Relaxed structures: P4/nmm ZrSiS(001) on Fm-3m Cu(111)

7 cells of ZrSiS(001) on 16 of Cu(111), with [110] along [10-1]; the film is strained by +0.7% and −0.3% in the plane and +0.1% along its normal. The learned potential PET-MAD placed the film on the substrate, for up to three pairs of terminations. DFT then relaxed up to 6 Å on each side of the interface, with the rest of the substrate held and the rest of the film rigid, and the same atoms of each slab alone.

The interface (96 Cu, 28 S, 28 Si and 28 Zr atoms), relaxed in r2SCAN+rVV10:
180
Lattice="-5.0479 0 0 -2.5239 -17.4863 0 0 0 40.32" pbc="T T F"
Cu -6.309 -16.763 6.925
Cu -3.785 -16.763 6.925
Cu -5.047 -14.577 6.925
Cu -2.523 -14.577 6.925
Cu -6.309 -12.391 6.925
Cu -3.785 -12.391 6.925
Cu -5.047 -10.205 6.925
Cu -2.523 -10.205 6.925
Cu -3.785 -8.019 6.925
Cu -1.261 -8.019 6.925
Cu -5.047 -5.834 6.925
Cu -2.523 -5.834 6.925
Cu -3.785 -3.648 6.925
Cu -1.261 -3.648 6.925
Cu -5.047 -1.462 6.925
Cu -2.523 -1.462 6.925
Cu -5.048 -16.034 8.953
Cu -2.524 -16.034 8.953
Cu -6.31 -13.849 8.953
Cu -3.786 -13.849 8.953
Cu -5.048 -11.663 8.953
Cu -2.524 -11.663 8.953
Cu -6.31 -9.477 8.953
Cu -3.786 -9.477 8.953
Cu -5.048 -7.291 8.953
Cu -2.524 -7.291 8.953
Cu -3.786 -5.106 8.953
Cu -1.262 -5.106 8.953
Cu -5.048 -2.92 8.953
Cu -2.524 -2.92 8.953
Cu -3.786 -0.734 8.953
Cu -1.262 -0.734 8.953
Cu -7.567 -17.484 10.985
Cu -5.043 -17.484 10.985
Cu -6.305 -15.298 10.985
Cu -3.781 -15.298 10.985
Cu -5.043 -13.113 10.985
Cu -2.519 -13.113 10.985
Cu -6.305 -10.927 10.985
Cu -3.781 -10.927 10.985
Cu -5.043 -8.741 10.985
Cu -2.519 -8.741 10.985
Cu -3.781 -6.555 10.985
Cu -1.257 -6.555 10.985
Cu -5.043 -4.369 10.985
Cu -2.519 -4.369 10.985
Cu -3.781 -2.184 10.985
Cu -1.257 -2.184 10.985
Cu -6.303 -16.767 13.02
Cu -3.778 -16.751 13.025
Cu -5.044 -14.562 13.033
Cu -2.514 -14.562 13.032
Cu -6.303 -12.379 13.03
Cu -3.779 -12.371 13.036
Cu -1.254 -8.011 13.043
Cu -5.037 -5.832 13.049
Cu -2.519 -5.831 13.049
Cu -3.779 -3.658 13.034
Cu -1.253 -3.647 13.034
Cu -5.037 -1.462 13.034
Cu -2.52 -1.461 13.034
Cu -5.041 -10.186 13.053
Cu -2.518 -10.186 13.052
Cu -3.779 -8.015 13.057
Cu -5.049 -16.039 15.058
Cu -2.507 -16.039 15.059
Cu -6.303 -13.845 15.107
Cu -3.779 -13.829 15.071
Cu -5.044 -11.659 15.086
Cu -2.514 -11.659 15.087
Cu -6.305 -9.47 15.127
Cu -3.78 -9.469 15.148
Cu -5.043 -7.299 15.112
Cu -2.514 -7.299 15.112
Cu -3.779 -5.112 15.137
Cu -1.255 -5.113 15.094
Cu -5.034 -2.933 15.077
Cu -2.521 -2.933 15.075
Cu -3.778 -0.741 15.112
Cu -1.254 -0.726 15.058
Cu -3.778 -15.311 17.023
Cu -1.254 -2.204 17.042
Cu -6.302 -15.328 17.101
Cu -6.304 -10.974 17.118
Cu -3.779 -10.934 17.124
Cu -1.255 -6.591 17.132
Cu -3.78 -6.54 17.139
Cu -3.778 -2.194 17.112
Cu -5.038 -0.012 17.135
Cu -2.518 -0.013 17.135
Cu -5.044 -13.141 17.155
Cu -2.515 -13.142 17.157
Cu -5.046 -8.761 17.232
Cu -2.521 -8.759 17.236
Cu -5.043 -4.373 17.179
Cu -2.517 -4.375 17.179
S -3.763 -12.549 19.139
S -1.237 -5.137 19.14
S -6.283 -10.091 19.216
S -3.76 -7.594 19.189
S -1.239 -0.112 19.168
S -6.284 -15.089 19.304
S -3.76 -2.61 19.292
Zr -6.286 -12.578 20.148
Zr -3.761 -5.113 20.147
Zr -3.76 -15.084 20.167
Zr -3.76 -10.086 20.155
Zr -1.236 -7.599 20.151
Zr -1.236 -2.614 20.166
Zr -3.762 -0.107 20.158
Si -5.021 -16.34 22.311
Si -2.501 -16.34 22.305
Si -5.021 -13.838 22.302
Si -2.5 -13.838 22.309
Si -5.022 -11.343 22.308
Si -2.499 -11.342 22.302
Si -5.022 -8.845 22.304
Si -2.498 -8.845 22.311
Si -5.022 -6.35 22.308
Si -2.498 -6.349 22.301
Si -5.024 -3.855 22.304
Si -2.498 -3.855 22.31
Si -5.024 -1.355 22.312
Si -2.497 -1.354 22.304
Zr -6.284 -15.092 24.496
Zr -3.76 -12.594 24.496
Zr -6.284 -10.096 24.496
Zr -3.76 -7.598 24.496
Zr -1.236 -5.1 24.496
Zr -3.76 -2.602 24.496
Zr -1.236 -0.103 24.496
S -3.76 -15.092 25.381
S -6.284 -12.594 25.381
S -3.76 -10.096 25.381
S -1.236 -7.598 25.381
S -3.76 -5.1 25.381
S -1.236 -2.602 25.381
S -3.76 -0.103 25.381
S -6.284 -15.092 27.365
S -3.76 -12.594 27.365
S -6.284 -10.096 27.365
S -3.76 -7.598 27.365
S -1.236 -5.1 27.365
S -3.76 -2.602 27.365
S -1.236 -0.103 27.365
Zr -3.76 -15.092 28.25
Zr -6.284 -12.594 28.25
Zr -3.76 -10.096 28.25
Zr -1.236 -7.598 28.25
Zr -3.76 -5.1 28.25
Zr -1.236 -2.602 28.25
Zr -3.76 -0.103 28.25
Si -5.024 -16.339 30.408
Si -2.498 -16.339 30.41
Si -5.022 -13.841 30.41
Si -2.5 -13.841 30.408
Si -5.024 -11.343 30.408
Si -2.498 -11.343 30.41
Si -5.021 -8.845 30.41
Si -2.5 -8.845 30.408
Si -5.024 -6.347 30.408
Si -2.498 -6.347 30.41
Si -5.021 -3.849 30.41
Si -2.5 -3.849 30.408
Si -5.024 -1.351 30.408
Si -2.498 -1.351 30.41
Zr -6.285 -15.088 32.569
Zr -3.761 -12.59 32.569
Zr -6.285 -10.092 32.569
Zr -3.761 -7.594 32.569
Zr -1.237 -5.095 32.569
Zr -3.761 -2.597 32.569
Zr -1.237 -0.099 32.569
S -3.763 -15.088 33.52
S -6.287 -12.59 33.52
S -3.763 -10.092 33.52
S -1.239 -7.594 33.52
S -3.763 -5.096 33.52
S -1.239 -2.598 33.52
S -3.763 -0.1 33.52

The strained slab of P4/nmm ZrSiS(001) alone (28 S, 28 Si and 28 Zr atoms), relaxed in r2SCAN+rVV10:
84
Lattice="-5.0479 0 0 -2.5239 -17.4863 0 0 0 28" pbc="T T F"
S -6.28 -15.091 6.798
S -3.756 -12.593 6.798
S -6.28 -10.095 6.798
S -3.756 -7.597 6.798
S -1.232 -5.099 6.798
S -3.756 -2.601 6.798
S -1.232 -0.103 6.798
Zr -3.756 -15.091 7.773
Zr -6.28 -12.593 7.773
Zr -3.756 -10.095 7.773
Zr -1.232 -7.597 7.773
Zr -3.756 -5.099 7.773
Zr -1.232 -2.601 7.773
Zr -3.756 -0.103 7.773
Si -5.018 -16.34 9.94
Si -2.494 -16.34 9.935
Si -5.018 -13.842 9.935
Si -2.494 -13.842 9.94
Si -5.018 -11.344 9.94
Si -2.494 -11.344 9.935
Si -5.018 -8.846 9.935
Si -2.494 -8.846 9.94
Si -5.018 -6.348 9.94
Si -2.494 -6.348 9.935
Si -5.018 -3.85 9.935
Si -2.494 -3.85 9.94
Si -5.018 -1.352 9.94
Si -2.494 -1.352 9.935
Zr -6.28 -15.092 12.128
Zr -3.756 -12.594 12.128
Zr -6.28 -10.095 12.128
Zr -3.756 -7.597 12.128
Zr -1.232 -5.099 12.128
Zr -3.756 -2.601 12.128
Zr -1.232 -0.103 12.128
S -3.756 -15.092 13.013
S -6.28 -12.594 13.013
S -3.756 -10.095 13.013
S -1.232 -7.597 13.013
S -3.756 -5.099 13.013
S -1.232 -2.601 13.013
S -3.756 -0.103 13.013
S -6.28 -15.092 14.998
S -3.756 -12.594 14.998
S -6.28 -10.095 14.998
S -3.756 -7.597 14.998
S -1.232 -5.099 14.998
S -3.756 -2.601 14.998
S -1.232 -0.103 14.998
Zr -3.756 -15.092 15.882
Zr -6.28 -12.594 15.882
Zr -3.756 -10.095 15.882
Zr -1.232 -7.597 15.882
Zr -3.756 -5.099 15.882
Zr -1.232 -2.601 15.882
Zr -3.756 -0.103 15.882
Si -5.02 -16.339 18.041
Si -2.493 -16.339 18.042
Si -5.017 -13.841 18.042
Si -2.496 -13.841 18.041
Si -5.02 -11.343 18.041
Si -2.493 -11.343 18.042
Si -5.017 -8.845 18.042
Si -2.496 -8.845 18.041
Si -5.02 -6.347 18.041
Si -2.493 -6.346 18.042
Si -5.017 -3.848 18.042
Si -2.496 -3.849 18.041
Si -5.02 -1.351 18.041
Si -2.493 -1.35 18.042
Zr -6.28 -15.088 20.201
Zr -3.757 -12.589 20.201
Zr -6.28 -10.091 20.201
Zr -3.757 -7.593 20.201
Zr -1.233 -5.095 20.201
Zr -3.757 -2.597 20.201
Zr -1.233 -0.099 20.201
S -3.758 -15.088 21.152
S -6.282 -12.59 21.152
S -3.758 -10.092 21.152
S -1.234 -7.594 21.152
S -3.758 -5.096 21.152
S -1.234 -2.598 21.152
S -3.758 -0.1 21.152
